Relaxed structures from a DFT study of these cases:
- an O vacancy with 2 N in place of 2 O beside it near the interface of amorphous HfO2 on amorphous InGa3Zn2O8
- an O vacancy near the interface of amorphous HfO2 on amorphous InGa3Zn2O8

They can include metastable forms and reference structures, such as a clean host or a free molecule. Learned potentials proposed many of the starting structures, and made any amorphous part.

A periodic cell (Ga30Hf40In10N2O157Zn20, charge +4, net moment 2 μB), relaxed in r2SCAN:
259
Lattice="11 0 0 0 11 0 0 0 25.96" pbc="T T T"
O 6.359 8.349 0.002
Ga 0.905 4.907 0.182
O 0.657 1.443 0.48
Ga 1.871 9.397 0.572
O 4.417 10.947 0.654
O 4.579 5.736 0.754
O 10.343 5.88 0.949
O 0.535 8.138 0.865
O 3.492 8.461 0.92
Zn 4.902 1.85 0.965
In 9.73 2.444 1.075
O 7.763 9.931 1.343
O 1.908 5.624 1.628
O 7.266 5.855 1.74
Zn 7.364 0.82 1.795
Zn 7.162 7.958 1.8
In 9.852 9.789 1.863
O 1.108 10.409 1.95
Zn 5.775 4.569 2.034
O 3.27 1.993 2.103
Ga 4.593 9.79 2.129
Ga 1.485 1.344 2.183
O 6.272 2.636 2.191
Zn 2.766 3.878 2.287
Ga 0.561 6.831 2.291
O 9.098 7.755 2.413
O 9.405 0.862 2.482
In 3.545 6.817 2.468
O 0.907 3.181 2.584
O 8.964 3.711 2.55
Ga 8.985 5.594 2.591
O 5.354 8.103 2.85
O 5.862 0.069 3.039
O 1.774 7.878 3.229
O 4.195 4.797 3.328
O 3.42 10.207 3.495
O 10.698 5.808 3.583
Zn 4.155 1.078 3.682
Zn 7.604 2.931 3.658
Ga 1.559 9.713 3.719
O 10.375 9.639 4.014
O 1.217 0.773 4.061
Ga 0.424 4.178 4.075
O 8.289 6.005 4.387
In 10.128 0.805 4.507
In 9.14 7.94 4.56
Ga 6.784 10.65 4.557
Ga 5.606 7.827 4.71
O 3.75 6.927 4.756
O 7.185 8.893 4.785
O 8.069 0.973 4.98
O 10.38 2.991 5.057
Ga 3.689 5.024 5.125
O 3.717 2.113 5.202
O 1.853 4.739 5.229
O 6.812 3.502 5.288
O 1.738 9.421 5.597
Ga 7.386 5.175 5.722
O 6.028 6.403 5.793
Ga 2.905 8.09 5.899
O 5.857 0.312 6.035
In 1.995 1.21 5.966
Zn 5.182 2.801 6.214
O 4.665 8.721 6.374
O 10.887 0.244 6.54
O 9.803 7.87 6.554
Zn 0.157 9.229 6.721
Ga 7.462 1.206 6.771
Ga 10.506 3.36 6.844
O 4.268 4.476 6.839
Zn 1.635 5.365 7.111
Ga 4.756 10.396 7.186
O 1.138 2.593 7.277
O 3.079 0.132 7.449
O 10.742 5.093 7.371
Zn 5.68 7.247 7.443
O 2.183 7.271 7.385
O 8.091 5.239 7.481
O 9.11 2.34 7.589
Ga 9.521 6.462 7.689
O 8.285 10.748 7.699
O 6.355 2.3 7.778
Ga 9.925 0.628 8.05
O 7.166 7.73 8.548
Ga 4.338 4.587 8.742
O 0.504 9.563 8.746
O 5.753 10.415 8.749
Zn 2.123 2.779 8.849
In 7.772 3.572 8.849
Ga 7.391 9.51 8.792
O 4.547 6.577 8.921
Ga 2.105 10.535 8.926
O 2.401 4.949 8.957
Ga 2.907 7.471 9.073
Zn 5.572 1.343 9.409
O 4.012 2.813 9.413
O 10.03 7.083 9.433
O 3.342 9.256 9.45
O 6.047 4.534 9.746
O 10.046 0.687 9.829
O 1.92 1.046 9.926
N 0.299 3.674 9.976
Ga 10.444 8.838 10.101
O 7.408 1.876 10.3
In 6.237 6.653 10.294
O 8.603 9.546 10.332
Ga 1.489 5.349 10.606
O 1.901 7.184 10.589
O 8.668 4.358 10.681
Ga 8.506 0.457 10.936
Ga 9.391 6.044 10.867
Ga 4.461 9.797 10.879
O 0.043 2.998 10.985
O 5.91 8.688 11.044
O 4.713 0.596 11.057
Zn 0.465 0.911 11.216
In 3.357 2.142 11.427
Zn 6.287 3.234 11.435
O 7.998 7.035 11.448
O 2.413 4.172 11.723
O 10.954 5.774 11.814
O 0.112 9.068 11.885
O 5.184 6.117 12.025
Ga 7.496 8.826 12.007
O 9.784 0.92 12.348
In 9.196 3.016 12.26
O 3.337 9.292 12.315
Ga 1.836 8.165 12.373
O 7.427 10.695 12.361
O 1.841 1.325 12.618
O 4.755 3.324 12.636
Ga 3.841 5.006 12.576
O 7.32 2.588 13.019
O 2.38 6.379 13.061
Zn 10.152 10.191 13.353
Zn 5.941 6.928 13.543
Hf 0.486 5.262 13.737
O 10.412 3.604 13.809
O 7.43 8.124 13.762
Zn 4.219 9.621 13.987
Hf 7.268 0.776 14.128
O 4.396 5.249 14.441
O 1.721 8.279 14.414
Hf 1.842 1.029 14.526
Zn 8.661 7.05 14.732
Hf 5.736 3.798 14.842
O 7.406 4.898 14.771
O 8.776 10.582 14.817
O 4.79 7.929 14.854
O 0.355 10.577 14.897
O 5.652 1.808 14.96
Hf 3.085 6.79 14.98
O 5.857 10.397 15.023
N 10.17 5.949 15.079
O 3.075 10.622 15.229
O 8.517 2.115 15.299
O 1.759 5.202 15.356
O 3.078 2.273 15.509
Hf 9.113 4.094 15.586
O 0.538 1.898 15.789
Hf 9.867 0.793 16.088
Hf 4.557 0.762 16.328
Hf 1.175 9.244 16.283
O 7.757 7.489 16.441
Hf 6.137 8.816 16.408
O 5.624 4.021 16.841
O 2.387 7.507 16.754
O 10.721 7.913 16.799
O 10.873 4.004 16.903
Hf 0.539 6.008 16.923
Hf 1.831 2.965 17.105
O 8.407 4.492 17.402
O 5.298 7.273 17.496
O 4.731 9.849 17.468
O 10.233 10.305 17.464
O 6.023 1.213 17.633
Hf 6.801 5.764 17.78
O 7.398 9.717 17.845
O 2.152 10.092 17.785
O 9.469 1.793 17.864
O 3.531 1.903 17.915
Hf 9.016 8.441 17.901
O 2.073 4.806 17.99
Hf 3.545 8.183 18.45
O 1.041 1.794 18.54
Hf 5.343 2.916 18.749
Hf 10.041 3.636 18.837
O 10.693 5.778 18.79
O 8.095 6.881 18.887
Hf 10.171 0.446 19.231
O 1.613 7.666 19.155
Hf 6.543 0.104 19.328
Hf 2.717 0.499 19.346
O 5.981 4.874 19.315
O 3.764 6.491 19.609
O 10.048 8.428 19.617
O 6.974 2.184 19.796
Hf 1.734 5.706 19.879
O 4.709 0.969 19.975
O 3.474 9.531 20.02
O 8.753 4.489 20.058
O 0.849 10.756 20.148
O 8.458 10.821 20.107
O 0.638 3.966 20.278
O 9.916 2.088 20.444
O 4.258 3.448 20.395
Hf 9.429 6.422 20.471
Hf 0.835 8.781 20.664
O 6.229 9.806 20.945
O 2.386 1.656 21.09
Hf 4.705 5.358 21.122
O 0.351 6.758 21.317
Hf 7.675 3.307 21.366
O 8.165 7.684 21.426
Hf 0.59 2.375 21.55
O 2.636 5.581 21.691
O 6.602 4.921 21.909
Hf 4.425 9.08 21.865
Hf 8.141 9.64 21.866
Hf 4.252 2.049 21.997
O 5.316 7.2 21.984
O 10.302 9.514 21.987
O 2.345 8.431 22.081
O 9.055 5.504 22.36
O 6.269 2.17 22.492
O 4.252 10.996 22.513
O 4.247 4.001 22.873
Hf 7.228 6.655 22.942
O 8.753 2.791 22.99
Hf 1.695 6.76 23.08
O 0.536 3.518 23.162
O 0.455 0.979 23.253
O 7.214 8.708 23.506
O 8.697 10.784 23.521
Hf 10.706 10.198 23.804
Hf 9.673 4.406 23.925
O 3.213 1.759 24.025
O 0.427 8.248 23.985
O 4.295 8.941 24.023
Hf 7.16 2.173 24.418
O 3.167 6.35 24.387
O 0.358 5.819 24.488
O 5.847 5.952 24.476
O 8.594 6.497 24.645
Hf 3.975 10.892 24.56
O 6.112 0.313 24.655
Hf 1.317 2.2 24.705
Hf 4.2 4.471 24.773
O 1.946 10.39 24.995
O 8.072 3.907 25.113
Hf 7.524 9.955 25.179
O 5.48 2.998 25.392
Hf 10.253 7.382 25.391
Hf 4.678 7.47 25.369
O 2.39 3.843 25.549
O 9.626 9.407 25.499
O 10.721 3.533 25.556
Zn 7.282 5.509 25.828
O 8.225 1.253 25.924

A periodic cell (Ga30Hf40In10N2O157Zn20, charge +2), relaxed in r2SCAN:
259
Lattice="11 0 0 0 11 0 0 0 25.96" pbc="T T T"
O 6.323 8.367 0.015
Ga 0.882 4.923 0.163
O 0.645 1.464 0.508
Ga 1.843 9.427 0.596
O 4.397 10.958 0.652
O 4.558 5.757 0.752
O 10.324 5.906 0.942
O 0.487 8.186 0.867
O 3.461 8.475 0.913
Zn 4.878 1.862 0.97
In 9.72 2.45 1.081
O 7.761 9.945 1.337
O 1.883 5.646 1.603
O 7.256 5.877 1.746
Zn 7.352 0.839 1.776
Zn 7.154 7.978 1.809
In 9.837 9.815 1.9
Zn 5.759 4.59 2.044
O 1.085 10.437 1.989
O 3.249 2.001 2.106
O 6.28 2.656 2.143
Ga 4.58 9.806 2.122
Ga 1.462 1.366 2.225
Zn 2.732 3.889 2.272
Ga 0.542 6.856 2.28
O 9.098 7.787 2.43
O 9.395 0.889 2.511
O 8.979 3.739 2.545
In 3.522 6.826 2.463
O 0.888 3.194 2.619
Ga 8.984 5.622 2.598
O 5.329 8.124 2.835
O 5.85 0.097 3.02
O 1.757 7.913 3.2
O 4.167 4.788 3.296
O 3.413 10.218 3.496
Zn 7.602 2.961 3.618
O 10.706 5.821 3.576
Zn 4.114 1.077 3.705
Ga 1.556 9.745 3.756
O 1.235 0.806 4.125
Ga 0.412 4.199 4.116
O 10.338 9.689 4.061
O 8.308 6.037 4.378
Ga 6.796 10.687 4.529
In 10.143 0.847 4.574
In 9.123 7.967 4.59
O 3.704 6.894 4.718
Ga 5.569 7.866 4.697
O 7.169 8.921 4.744
O 8.085 0.992 5.003
O 10.407 3.008 5.133
Ga 3.674 4.993 5.105
O 3.71 2.184 5.176
O 6.76 3.599 5.163
O 1.845 4.708 5.253
O 1.666 9.357 5.594
Ga 7.392 5.211 5.71
O 6.013 6.421 5.727
Ga 2.825 8.022 5.871
O 5.866 0.319 5.996
In 1.972 1.421 6.049
Zn 5.227 2.82 6.155
O 4.601 8.71 6.283
O 10.9 0.391 6.65
O 9.796 7.908 6.57
Zn 0.062 9.365 6.693
Ga 7.53 1.148 6.817
O 4.263 4.482 6.805
Ga 10.504 3.37 6.939
Ga 4.726 10.384 7.087
Zn 1.665 5.254 7.211
O 3.053 0.125 7.347
O 1.18 2.739 7.448
O 10.75 5.117 7.404
O 8.128 5.232 7.438
O 2.157 7.216 7.377
Zn 5.612 7.219 7.386
O 6.413 2.341 7.641
O 9.178 2.325 7.728
Ga 9.535 6.493 7.73
O 8.385 10.765 7.768
Ga 9.997 0.629 8.332
O 7.167 7.72 8.39
O 5.761 10.393 8.607
Ga 4.323 4.458 8.711
Ga 7.388 9.477 8.748
O 0.359 9.81 8.722
In 7.761 3.577 8.839
Ga 2.115 10.58 8.847
O 4.516 6.609 8.867
O 2.449 4.855 9.044
Ga 2.926 7.523 9.019
Zn 5.538 1.307 9.258
O 4.027 2.654 9.319
Zn 1.829 2.861 9.27
O 10.075 7.078 9.448
O 3.35 9.308 9.393
O 6.018 4.578 9.572
O 1.921 0.984 9.965
O 7.271 1.744 10.083
In 6.27 6.627 10.143
Ga 10.458 8.8 10.063
O 9.99 0.901 10.22
O 8.644 9.526 10.191
O 1.906 7.267 10.511
O 0.337 3.421 10.667
O 8.575 4.139 10.807
Ga 1.894 5.424 10.799
O 6.08 8.74 10.936
Ga 4.516 9.718 10.867
Ga 8.305 0.486 10.976
Ga 9.604 5.907 10.994
O 4.972 0.461 11.075
O 8.009 6.86 11.229
N 0.21 4.802 11.253
Zn 0.853 0.388 11.418
In 3.752 2.094 11.407
Zn 6.947 3.21 11.562
O 2.943 4.083 11.608
O 0.335 9.369 11.665
O 5.127 6.324 11.907
Ga 7.727 8.604 11.863
In 9.923 2.675 11.988
Ga 1.764 8.165 12.285
O 3.403 9.152 12.267
Ga 4.307 4.848 12.478
O 10.386 6.874 12.491
O 8.164 10.354 12.505
O 8.028 1.814 12.565
O 5.358 3.307 12.625
O 2.493 1.14 12.67
O 2.198 6.334 12.88
O 10.868 0.989 12.989
Zn 5.824 7.167 13.41
Zn 10.014 10.239 13.404
Hf 0.265 5.467 13.563
O 10.229 3.751 13.732
O 7.46 8.034 13.653
Zn 4.071 9.617 13.992
Hf 7.337 0.696 14.186
O 4.309 5.168 14.338
O 1.728 8.293 14.313
Hf 1.65 0.98 14.399
Zn 8.664 7.041 14.68
O 7.315 4.685 14.763
Hf 2.982 6.714 14.801
O 5.698 1.793 14.927
O 4.723 7.882 14.852
Hf 5.617 3.782 14.992
O 5.747 10.358 14.962
O 0.226 10.464 15.036
O 8.613 10.484 15.088
O 1.611 5.285 15.248
N 10.051 5.907 15.241
O 8.466 2.034 15.28
O 2.906 10.583 15.259
O 2.992 2.196 15.475
Hf 9.108 4.059 15.531
O 0.438 1.901 15.764
Hf 9.81 0.756 16.165
Hf 1.27 9.197 16.223
Hf 4.474 0.73 16.255
O 7.725 7.501 16.424
Hf 6.087 8.789 16.385
O 2.436 7.462 16.666
O 10.742 7.957 16.805
O 5.481 4.026 16.947
O 10.827 3.964 16.926
Hf 0.464 5.993 16.852
Hf 1.753 2.894 17.073
O 8.335 4.445 17.407
O 4.638 9.818 17.394
O 5.301 7.268 17.528
O 5.923 1.179 17.616
O 10.052 10.316 17.601
Hf 6.8 5.754 17.838
O 2.093 10.038 17.831
O 9.407 1.805 17.907
O 3.459 1.854 17.899
O 2.039 4.741 17.945
Hf 8.991 8.456 17.86
O 7.296 9.675 17.884
Hf 3.524 8.144 18.404
O 0.98 1.722 18.542
Hf 5.263 2.882 18.758
Hf 9.959 3.652 18.814
O 10.66 5.766 18.786
O 8.073 6.888 18.888
O 1.597 7.623 19.122
Hf 6.491 0.082 19.312
Hf 2.661 0.464 19.331
Hf 10.122 0.462 19.285
O 5.968 4.842 19.367
O 3.739 6.443 19.579
O 10.017 8.395 19.61
O 6.92 2.166 19.779
Hf 1.711 5.661 19.815
O 4.654 0.956 19.977
O 3.458 9.493 20.001
O 8.7 4.511 20.076
O 8.392 10.828 20.134
O 0.806 10.743 20.187
O 0.602 3.947 20.264
O 4.188 3.437 20.396
O 9.836 2.117 20.489
Hf 9.411 6.432 20.46
Hf 0.806 8.749 20.609
O 6.178 9.793 20.942
O 2.337 1.643 21.096
Hf 4.676 5.346 21.11
Hf 7.635 3.283 21.342
O 0.328 6.753 21.307
O 8.112 7.676 21.415
Hf 0.55 2.388 21.545
O 2.599 5.569 21.662
Hf 4.386 9.069 21.847
O 6.578 4.904 21.934
Hf 8.091 9.63 21.854
Hf 4.202 2.034 21.987
O 5.277 7.189 21.976
O 10.25 9.493 21.97
O 2.311 8.425 22.062
O 9.046 5.533 22.376
O 6.227 2.159 22.487
O 4.21 10.985 22.509
O 4.21 3.993 22.869
Hf 7.202 6.645 22.936
O 8.706 2.802 22.991
Hf 1.668 6.754 23.044
O 0.505 3.515 23.167
O 0.409 0.98 23.268
O 7.171 8.702 23.507
O 8.65 10.786 23.5
Hf 10.656 10.191 23.77
Hf 9.642 4.408 23.92
O 3.179 1.755 24.02
O 0.412 8.256 23.976
O 4.258 8.942 24.02
Hf 7.128 2.184 24.41
O 3.141 6.351 24.372
O 0.332 5.826 24.477
O 5.819 5.96 24.479
Hf 3.95 10.891 24.557
O 6.088 0.318 24.656
Hf 1.289 2.188 24.712
O 8.563 6.519 24.654
Hf 4.171 4.479 24.759
O 1.929 10.418 25.019
O 8.038 3.923 25.109
Hf 7.498 9.952 25.169
O 5.446 3.003 25.38
Hf 10.233 7.399 25.378
Hf 4.646 7.477 25.365
O 2.365 3.844 25.544
O 9.588 9.41 25.465
O 10.697 3.543 25.557
Zn 7.258 5.525 25.834
O 8.213 1.271 25.913

A periodic cell (Ga30Hf40In10N2O157Zn20, charge +3, net moment 1 μB), relaxed in r2SCAN:
259
Lattice="11 0 0 0 11 0 0 0 25.96" pbc="T T T"
O 6.334 8.39 0.003
Ga 0.865 4.913 0.202
O 0.615 1.434 0.489
Ga 1.833 9.383 0.571
O 4.397 10.955 0.657
O 4.545 5.743 0.764
O 0.579 8.057 0.827
O 3.464 8.467 0.933
Zn 4.848 1.862 0.958
O 10.279 5.853 0.979
In 9.703 2.438 1.071
O 7.705 9.975 1.343
O 1.853 5.601 1.666
O 7.225 5.854 1.726
Zn 7.3 0.849 1.779
Zn 7.134 7.965 1.788
In 9.793 9.847 1.869
O 1.019 10.381 1.937
O 3.212 1.981 2.095
Zn 5.746 4.57 2.073
Ga 4.559 9.777 2.118
Ga 1.43 1.329 2.193
O 6.238 2.615 2.162
Zn 2.706 3.858 2.33
Ga 0.497 6.82 2.308
O 9.102 7.811 2.331
O 9.347 0.885 2.504
O 8.913 3.683 2.54
Ga 8.943 5.552 2.548
In 3.484 6.814 2.46
O 0.838 3.16 2.587
O 5.312 8.094 2.829
O 5.809 0.056 3.045
O 1.691 7.875 3.245
O 4.158 4.779 3.314
O 3.349 10.196 3.45
Zn 7.569 2.884 3.647
O 10.623 5.79 3.594
Zn 4.118 1.047 3.656
Ga 1.5 9.703 3.714
O 10.315 9.653 4.047
O 1.156 0.748 4.053
Ga 0.366 4.16 4.087
O 8.181 6.042 4.272
In 10.072 0.812 4.542
In 9.097 7.92 4.495
Ga 6.752 10.623 4.544
O 3.66 6.923 4.704
Ga 5.54 7.83 4.69
O 7.152 8.861 4.73
O 8.023 0.944 5.013
O 10.323 2.964 5.06
O 6.649 3.569 5.134
Ga 3.652 5.042 5.105
O 3.677 2.032 5.187
O 1.817 4.699 5.176
Ga 7.302 5.191 5.606
O 1.694 9.434 5.601
O 5.912 6.37 5.739
Ga 2.809 8.041 5.896
In 1.968 1.131 5.952
O 5.862 0.201 6.056
Zn 5.117 2.804 6.152
O 4.592 8.683 6.301
O 9.834 7.776 6.441
O 10.801 0.272 6.595
Zn 0.014 9.273 6.6
Ga 7.457 1.052 6.839
O 4.106 4.449 6.826
Ga 10.479 3.219 6.867
Zn 1.637 5.215 7.117
Ga 4.731 10.313 7.182
O 1.186 2.578 7.252
O 8.107 5.19 7.288
O 2.085 7.18 7.337
O 3.051 0.07 7.436
O 10.751 4.942 7.397
Zn 5.602 7.236 7.406
O 9.106 2.213 7.631
O 6.318 2.287 7.614
Ga 9.555 6.363 7.57
O 8.27 10.675 7.868
Ga 9.911 0.49 8.259
O 7.162 7.683 8.422
In 7.692 3.577 8.652
Ga 4.286 4.558 8.74
O 0.313 9.726 8.685
O 5.713 10.408 8.739
Ga 2.133 10.199 8.8
Zn 1.992 2.252 8.886
O 4.522 6.537 8.852
Ga 7.383 9.406 8.988
O 2.393 5.203 9.127
Ga 2.767 7.196 9.092
Zn 5.479 1.446 9.303
O 3.874 2.745 9.257
O 10.037 6.923 9.282
O 3.464 9.026 9.251
O 6.032 4.572 9.597
O 2.051 0.52 10.046
Ga 10.688 8.531 10.042
O 9.923 0.934 10.094
O 7.183 1.973 10.112
In 6.319 6.629 10.166
O 8.886 9.311 10.291
O 8.78 4.159 10.402
O 1.481 7.69 10.412
O 1.122 2.862 10.536
Ga 4.642 9.829 10.545
Ga 1.602 4.655 10.699
Ga 9.511 5.849 10.729
O 6.239 8.847 10.735
O 4.802 0.601 10.975
Zn 0.506 0.235 11.099
Ga 8.314 0.923 11.082
In 3.292 1.985 11.306
O 8.092 6.82 11.375
Zn 7.15 3.488 11.49
N 0.026 5.202 11.616
In 10.344 2.998 11.733
O 3.135 4.103 11.711
O 4.974 6.635 11.781
Ga 7.835 8.769 11.794
O 0.235 9.301 11.925
O 3.666 9.149 12.149
Ga 1.932 8.28 12.17
O 7.682 10.712 12.31
O 8.446 2.23 12.499
Ga 4.443 5.079 12.48
O 10.955 1.079 12.736
O 5.908 3.989 12.79
O 2.822 0.959 13.044
O 2.297 6.595 12.977
Zn 5.367 8.049 13.013
O 0.941 3.432 13.442
Zn 10.355 10.283 13.44
O 7.244 8.296 13.471
Hf 0.742 5.362 13.581
Zn 3.381 10.21 13.755
O 9.826 6.403 14.048
Hf 7.329 0.744 14.116
Hf 1.39 1.664 14.215
O 1.978 8.676 14.313
O 4.329 5.34 14.389
Zn 7.885 6.837 14.489
O 5.626 2.047 14.702
O 8.898 10.617 14.722
Hf 5.79 4.04 14.906
N 10.11 5.386 14.871
Hf 3.174 7.022 14.872
O 4.861 8.125 14.915
O 7.559 4.928 15.073
O 0.502 10.894 15.098
O 8.336 2.072 15.348
O 6.049 10.65 15.279
O 1.703 5.668 15.45
O 2.823 2.403 15.534
O 3.222 10.622 15.627
O 0.05 2.331 15.732
Hf 9.193 3.841 15.968
Hf 9.832 0.786 16.13
Hf 4.525 1.062 16.135
O 7.736 7.573 16.329
Hf 1.432 9.484 16.266
Hf 6.127 8.907 16.467
O 2.618 7.713 16.743
O 10.877 7.935 16.662
O 5.598 4.093 16.947
O 10.977 4.284 17.104
Hf 1.771 3.07 17.164
Hf 0.909 6.272 17.267
O 10.29 10.346 17.492
O 5.91 1.28 17.595
O 8.418 4.426 17.634
O 5.342 7.248 17.554
Hf 9.121 8.443 17.759
O 7.575 9.789 17.752
O 9.448 1.895 17.868
O 3.49 2.009 17.909
Hf 6.791 5.789 17.857
O 4.996 9.76 17.992
O 2.187 10.091 17.968
O 2.255 4.843 18.131
O 1.002 1.812 18.5
Hf 3.649 8.18 18.541
Hf 5.29 2.951 18.774
O 8.205 6.915 18.805
Hf 10.084 3.718 18.986
O 10.769 5.805 18.981
O 1.627 7.527 19.034
Hf 6.396 0.012 19.209
Hf 10.069 0.462 19.243
Hf 2.677 0.572 19.347
O 6.018 4.915 19.421
O 10.134 8.481 19.537
O 6.909 2.188 19.767
O 3.808 6.572 19.793
O 4.637 0.981 19.978
Hf 1.782 5.654 20.064
O 8.357 10.84 20.086
O 8.816 4.569 20.234
O 3.239 9.509 20.155
O 0.761 10.866 20.201
O 4.231 3.494 20.448
O 0.713 3.916 20.363
O 9.872 2.116 20.46
Hf 9.468 6.541 20.511
Hf 0.94 8.842 20.585
O 6.141 9.8 20.925
O 2.363 1.674 21.135
Hf 4.755 5.377 21.239
Hf 7.614 3.283 21.321
O 0.422 6.84 21.329
O 8.079 7.74 21.365
Hf 0.544 2.284 21.605
O 2.66 5.603 21.845
Hf 8.085 9.682 21.823
Hf 4.378 9.092 21.911
O 10.291 9.511 21.938
Hf 4.223 2.062 22.021
O 6.659 4.94 21.988
O 5.314 7.225 22.071
O 2.287 8.487 22.183
O 4.234 0.012 22.538
O 6.247 2.167 22.495
O 9.149 5.723 22.467
O 8.736 2.839 22.941
O 4.274 4.006 22.926
Hf 7.25 6.718 22.985
O 0.51 3.495 23.177
Hf 1.651 6.822 23.155
O 0.44 0.962 23.285
O 7.203 8.754 23.502
O 8.68 10.8 23.495
Hf 10.654 10.181 23.771
Hf 9.672 4.415 23.902
O 3.184 1.773 24.045
O 0.332 8.25 24.009
O 4.273 8.96 24.049
Hf 7.131 2.207 24.41
O 0.313 5.832 24.534
O 5.811 5.973 24.49
O 3.12 6.383 24.459
Hf 3.944 10.907 24.581
O 6.089 0.346 24.662
Hf 1.291 2.207 24.733
O 8.5 6.577 24.736
Hf 4.168 4.501 24.82
O 1.934 10.388 25.01
O 8.063 3.929 25.085
Hf 7.502 9.994 25.18
O 5.461 3.023 25.406
Hf 10.188 7.4 25.445
Hf 4.662 7.486 25.385
O 9.604 9.446 25.527
O 10.691 3.536 25.559
O 2.355 3.848 25.569
Zn 7.228 5.489 25.827
O 8.21 1.269 25.895
